Relaxed structures: P63/mmc LiO(10-10) on P42/nmc ZrO2(101)

2 cells of LiO(10-10) on 2 of ZrO2(101), with [1-210] along [10-1]; the film is strained by +2.0% and −4.9% in the plane and +0.0% along its normal. The learned potential PET-MAD placed the film on the substrate, for up to three pairs of terminations. DFT then relaxed up to 6 Å on each side of the interface, with the rest of the substrate held and the rest of the film rigid, and the same atoms of each slab alone.

The interface (48 Li, 104 O and 28 Zr atoms), relaxed in r2SCAN+rVV10:
180
Lattice="0 6.3232 0 -7.1917 0 0 0 0 50.4" pbc="T T F"
O -5.413 5.756 6.527
O -1.818 5.756 6.527
O -7.19 2.259 6.743
O -3.594 2.259 6.743
Zr -5.399 1.315 7.357
Zr -1.803 1.315 7.357
Zr -7.173 4.576 7.473
Zr -3.577 4.576 7.473
O -5.387 3.701 8.046
O -1.791 3.701 8.046
O -3.604 0.112 8.305
O -0.009 0.112 8.305
O -5.399 1.537 9.441
O -1.803 1.537 9.441
O -7.187 4.298 9.709
O -3.591 4.298 9.709
Zr -5.392 3.415 10.302
Zr -1.796 3.415 10.302
Zr -7.19 0.289 10.356
Zr -3.594 0.289 10.356
O -5.393 5.743 10.928
O -1.797 5.743 10.928
O -3.597 2.171 11.208
O -0.001 2.171 11.208
O -5.394 3.611 12.391
O -1.798 3.611 12.391
O -3.596 0.022 12.686
O 0 0.022 12.686
Zr -3.596 2.328 13.278
Zr 0 2.328 13.278
Zr -5.394 5.489 13.278
Zr -1.798 5.489 13.278
O -5.394 1.471 13.87
O -1.798 1.471 13.87
O -3.596 4.206 14.165
O 0 4.206 14.165
O -5.394 5.655 15.349
O -1.798 5.655 15.349
O -3.596 2.067 15.644
O 0 2.067 15.644
Zr -5.394 1.211 16.236
Zr -1.798 1.211 16.236
Zr -3.596 4.372 16.236
Zr 0 4.372 16.236
O -5.394 3.516 16.828
O -1.798 3.516 16.828
O -3.596 6.251 17.123
O 0 6.251 17.123
O -5.394 1.377 18.307
O -1.798 1.377 18.307
O -3.596 4.112 18.602
O 0 4.112 18.602
Zr -3.596 0.094 19.194
Zr 0 0.094 19.194
Zr -5.394 3.256 19.194
Zr -1.798 3.256 19.194
O -5.394 5.561 19.786
O -1.798 5.561 19.786
O -3.596 1.973 20.081
O 0 1.973 20.081
O -5.408 3.429 21.258
O -1.761 3.408 21.277
O -3.598 6.15 21.542
O -0.001 6.168 21.549
Zr -1.795 5.306 22.081
Zr -3.633 2.126 22.17
Zr -0.028 2.173 22.15
Zr -5.38 5.303 22.189
O -5.437 1.295 22.724
O -1.825 1.25 22.765
O -3.618 3.975 23.029
O -7.114 4.088 23.055
O -1.856 5.374 24.134
O -5.11 5.599 24.244
O -0.083 1.93 24.425
O -3.63 1.81 24.515
Zr -1.864 0.923 25.041
Zr -5.526 1.127 25.054
Zr -0.138 4.182 25.097
Zr -3.565 4.271 25.111
O -5.461 3.355 25.561
O -1.828 3.244 25.805
O -0.014 6.108 25.796
O -3.104 5.974 26.215
O -5.144 1.108 27.224
Li -5.723 2.915 27.348
Li -6.161 5.896 27.329
O -6.42 1.311 28.029
O -6.66 4.344 28.042
O -5.131 4.464 28.112
Li -3.708 6.125 28.223
Li -0.556 2.971 28.969
Li -3.938 3.118 29.05
Li -0.61 6.056 29.052
O -3.059 1.441 29.642
O -1.542 1.378 29.704
O -3.039 4.622 29.714
Li -5.858 1.325 29.845
O -1.542 4.517 29.787
Li -5.852 4.556 29.851
Li -2.432 6.178 30.604
O -6.647 2.921 30.678
O -5.131 2.927 30.66
Li -2.266 2.954 30.665
O -6.678 6.106 30.703
O -5.16 6.13 30.708
Li -0.521 1.349 31.568
Li -4.117 1.391 31.57
Li -4.086 4.571 31.559
Li -0.545 4.565 31.572
Li -5.915 2.963 32.461
O -3.066 2.967 32.452
O -1.549 2.962 32.472
Li -5.907 6.123 32.478
O -3.082 6.136 32.451
O -1.569 6.134 32.46
O -6.668 1.334 33.347
O -6.668 4.496 33.347
O -5.155 1.432 33.35
Li -2.316 1.385 33.364
Li -2.316 4.546 33.364
O -5.155 4.593 33.35
Li -4.114 2.963 34.255
Li -0.517 2.962 34.251
Li -4.114 6.125 34.255
Li -0.517 6.124 34.251
Li -5.912 1.384 35.142
Li -5.912 4.546 35.142
O -3.072 1.335 35.158
O -1.56 1.434 35.159
O -3.072 4.497 35.158
O -1.56 4.595 35.159
O -6.668 2.915 36.033
O -5.155 3.013 36.036
Li -2.316 2.966 36.05
O -6.668 6.076 36.033
Li -2.316 6.127 36.05
O -5.155 6.174 36.036
Li -4.114 1.382 36.941
Li -0.517 1.381 36.937
Li -4.114 4.544 36.941
Li -0.517 4.543 36.937
O -3.072 2.916 37.844
Li -5.912 2.965 37.828
O -1.56 3.014 37.845
Li -5.912 6.126 37.828
O -3.072 6.078 37.844
O -1.56 6.176 37.845
O -6.668 1.334 38.719
O -5.155 1.432 38.722
Li -2.316 1.385 38.736
O -6.668 4.496 38.719
Li -2.316 4.546 38.736
O -5.155 4.593 38.722
Li -0.498 2.949 39.618
Li -4.135 2.98 39.62
Li -4.135 6.142 39.62
Li -0.498 6.11 39.618
Li -5.911 1.385 40.525
O -3.068 1.385 40.513
O -1.556 1.386 40.515
Li -5.911 4.547 40.525
O -3.068 4.547 40.513
O -1.556 4.548 40.515
O -6.664 2.953 41.415
O -5.154 2.975 41.418
Li -2.313 2.966 41.393
O -6.664 6.114 41.415
O -5.154 6.136 41.418
Li -2.313 6.128 41.393
Li -4.162 1.396 42.198
Li -0.462 1.372 42.202
Li -0.462 4.533 42.202
Li -4.162 4.558 42.198
O -3.08 2.97 43.19
O -1.541 2.969 43.193
O -3.08 6.131 43.19
O -1.541 6.13 43.193
Li -2.311 1.39 43.899
Li -2.311 4.552 43.899

The strained slab of P63/mmc LiO(10-10) alone (48 Li and 48 O atoms), relaxed in r2SCAN+rVV10:
96
Lattice="0 6.3232 0 -7.1917 0 0 0 0 30.24" pbc="T T F"
Li -5.902 2.961 6.786
Li -5.902 6.122 6.786
O -6.674 1.38 7.493
O -5.131 1.381 7.494
O -6.673 4.542 7.493
O -5.131 4.542 7.494
Li -4.043 2.965 8.513
Li -0.572 2.965 8.512
Li -4.042 6.126 8.514
Li -0.572 6.126 8.512
Li -5.903 1.382 9.3
O -3.061 1.383 9.29
O -1.554 1.384 9.289
Li -5.903 4.544 9.3
O -3.061 4.545 9.29
O -1.554 4.546 9.289
O -6.662 2.957 10.191
O -5.145 2.97 10.193
Li -2.308 2.964 10.195
O -6.662 6.119 10.191
O -5.146 6.131 10.193
Li -2.308 6.126 10.196
Li -4.095 1.386 11.094
Li -0.522 1.38 11.092
Li -4.095 4.548 11.094
Li -0.522 4.542 11.092
Li -5.905 2.963 11.984
O -3.067 2.96 11.996
O -1.551 2.97 11.995
Li -5.905 6.125 11.984
O -3.067 6.121 11.996
O -1.551 6.131 11.995
O -6.662 1.334 12.867
O -5.149 1.431 12.871
Li -2.31 1.385 12.884
O -6.662 4.495 12.867
Li -2.31 4.546 12.884
O -5.149 4.593 12.871
Li -4.108 2.963 13.775
Li -0.511 2.962 13.772
Li -4.108 6.124 13.775
Li -0.511 6.123 13.772
O -3.066 1.335 14.679
Li -5.906 1.384 14.663
O -1.554 1.433 14.679
Li -5.906 4.545 14.663
O -3.066 4.497 14.679
O -1.554 4.595 14.679
O -6.662 2.914 15.553
O -5.149 3.012 15.557
Li -2.31 2.965 15.57
O -6.662 6.076 15.553
Li -2.31 6.127 15.57
O -5.149 6.174 15.557
Li -4.108 1.382 16.461
Li -0.511 1.381 16.458
Li -4.108 4.544 16.461
Li -0.511 4.543 16.458
Li -5.906 2.965 17.349
Li -5.906 6.126 17.349
O -3.066 2.916 17.364
O -1.554 3.014 17.365
O -3.066 6.077 17.364
O -1.554 6.176 17.365
O -6.662 1.334 18.239
O -5.149 1.431 18.243
O -6.662 4.495 18.239
O -5.149 4.593 18.243
Li -2.31 1.385 18.256
Li -2.31 4.546 18.256
Li -0.492 2.948 19.138
Li -4.129 2.98 19.14
Li -4.129 6.141 19.14
Li -0.492 6.11 19.138
Li -5.905 1.385 20.046
O -3.062 1.385 20.034
O -1.55 1.386 20.035
Li -5.905 4.546 20.046
O -3.062 4.546 20.034
O -1.55 4.547 20.035
O -6.658 2.953 20.935
O -5.148 2.974 20.938
Li -2.307 2.966 20.914
O -6.658 6.114 20.935
O -5.148 6.136 20.938
Li -2.307 6.128 20.914
Li -4.156 1.396 21.719
Li -0.457 1.371 21.722
Li -0.457 4.533 21.722
Li -4.156 4.557 21.719
O -3.074 2.969 22.71
O -1.535 2.968 22.713
O -3.074 6.131 22.71
O -1.535 6.13 22.713
Li -2.305 1.39 23.419
Li -2.305 4.552 23.419
